Relaxed structures: Rh(111) on ZnO(10−10) (wurtzite structure)

The metal film is strained to fit the substrate, and the learned potential PET-MAD placed it. DFT then relaxed the substrate's upper half and the film's two nearest planes, with the rest of the film rigid.

The substrate's slab alone (36 O and 36 Zn atoms), relaxed in r2SCAN+rVV10:
72
Lattice="-9.6755 0 0 -3.2252 -10.391 0 0 0 26.2073" pbc="T T F"
O -9.675 -8.405 5.5
O -6.45 -8.405 5.5
O -3.225 -8.405 5.5
O -9.675 -3.21 5.5
O -6.45 -3.21 5.5
O -3.225 -3.21 5.5
Zn -9.678 -10.225 5.771
Zn -6.453 -10.225 5.771
Zn -3.228 -10.225 5.771
Zn -9.678 -5.029 5.771
Zn -6.453 -5.029 5.771
Zn -3.228 -5.029 5.771
Zn -11.287 -7.808 6.318
Zn -8.062 -7.808 6.318
Zn -4.837 -7.808 6.318
Zn -8.062 -2.612 6.318
Zn -4.837 -2.612 6.318
Zn -1.612 -2.612 6.318
O -11.291 -5.841 6.381
O -8.066 -5.841 6.381
O -4.84 -5.841 6.381
O -8.066 -0.645 6.381
O -4.84 -0.645 6.381
O -1.615 -0.645 6.381
Zn -11.288 -10.389 8.28
Zn -8.063 -10.389 8.28
Zn -4.838 -10.389 8.28
O -11.288 -8.418 8.28
O -8.063 -8.418 8.28
O -4.838 -8.418 8.28
Zn -8.063 -5.194 8.28
Zn -4.838 -5.194 8.28
Zn -1.613 -5.194 8.28
O -8.063 -3.222 8.28
O -4.838 -3.222 8.28
O -1.613 -3.222 8.28
Zn -9.677 -7.773 9.129
Zn -6.452 -7.773 9.129
Zn -3.226 -7.773 9.129
Zn -9.677 -2.578 9.129
Zn -6.451 -2.578 9.129
Zn -3.226 -2.578 9.129
O -9.676 -5.808 9.18
O -6.451 -5.808 9.18
O -3.226 -5.808 9.18
O -9.676 -0.613 9.18
O -6.451 -0.613 9.18
O -3.226 -0.613 9.18
O -9.675 -8.404 11.044
O -6.45 -8.404 11.044
O -3.225 -8.404 11.044
O -9.675 -3.209 11.044
O -6.45 -3.209 11.044
O -3.225 -3.209 11.044
Zn -9.676 -10.371 11.136
Zn -6.451 -10.371 11.136
Zn -3.226 -10.371 11.136
Zn -9.676 -5.175 11.136
Zn -6.451 -5.175 11.136
Zn -3.226 -5.175 11.136
Zn -11.288 -7.594 11.658
Zn -8.063 -7.594 11.658
Zn -4.838 -7.594 11.658
Zn -8.063 -2.398 11.658
Zn -4.838 -2.398 11.658
Zn -1.613 -2.398 11.658
O -11.289 -5.774 11.955
O -8.064 -5.774 11.955
O -4.838 -5.774 11.955
O -8.064 -0.579 11.955
O -4.839 -0.579 11.955
O -1.613 -0.579 11.955

The strained film alone (64 Rh atoms), relaxed in r2SCAN+rVV10:
64
Lattice="-9.6755 0 0 -3.2252 -10.391 0 0 0 26.2073" pbc="T T F"
Rh -9.943 -9.794 14.274
Rh -7.322 -9.145 14.274
Rh -4.702 -8.495 14.274
Rh -11.757 -7.846 14.274
Rh -9.136 -7.197 14.274
Rh -6.516 -6.547 14.274
Rh -3.895 -5.898 14.274
Rh -10.95 -5.248 14.274
Rh -8.33 -4.599 14.274
Rh -5.71 -3.95 14.274
Rh -3.089 -3.3 14.274
Rh -10.144 -2.651 14.274
Rh -7.524 -2.001 14.274
Rh -4.903 -1.352 14.274
Rh -2.283 -0.702 14.274
Rh -9.338 -0.053 14.274
Rh -4.383 -10.015 16.425
Rh -11.438 -9.366 16.425
Rh -8.818 -8.716 16.425
Rh -6.197 -8.067 16.425
Rh -3.577 -7.417 16.425
Rh -10.632 -6.768 16.425
Rh -8.011 -6.119 16.425
Rh -5.391 -5.469 16.425
Rh -2.77 -4.82 16.425
Rh -9.825 -4.17 16.425
Rh -7.205 -3.521 16.425
Rh -4.585 -2.871 16.425
Rh -1.964 -2.222 16.425
Rh -9.019 -1.572 16.425
Rh -6.399 -0.923 16.425
Rh -3.778 -0.274 16.425
Rh -8.496 -10.237 18.576
Rh -5.876 -9.588 18.576
Rh -3.255 -8.938 18.576
Rh -10.31 -8.289 18.576
Rh -7.69 -7.639 18.576
Rh -5.069 -6.99 18.576
Rh -2.449 -6.34 18.576
Rh -9.504 -5.691 18.576
Rh -6.884 -5.042 18.576
Rh -4.263 -4.392 18.576
Rh -1.643 -3.743 18.576
Rh -8.698 -3.093 18.576
Rh -6.077 -2.444 18.576
Rh -3.457 -1.794 18.576
Rh -0.836 -1.145 18.576
Rh -7.891 -0.496 18.576
Rh -9.974 -9.804 20.764
Rh -7.354 -9.155 20.764
Rh -4.733 -8.505 20.764
Rh -11.789 -7.856 20.764
Rh -9.168 -7.206 20.764
Rh -6.548 -6.557 20.764
Rh -3.927 -5.907 20.764
Rh -10.982 -5.258 20.764
Rh -8.362 -4.609 20.764
Rh -5.741 -3.959 20.764
Rh -3.121 -3.31 20.764
Rh -10.176 -2.66 20.764
Rh -7.555 -2.011 20.764
Rh -4.935 -1.362 20.764
Rh -2.315 -0.712 20.764
Rh -9.37 -0.063 20.764
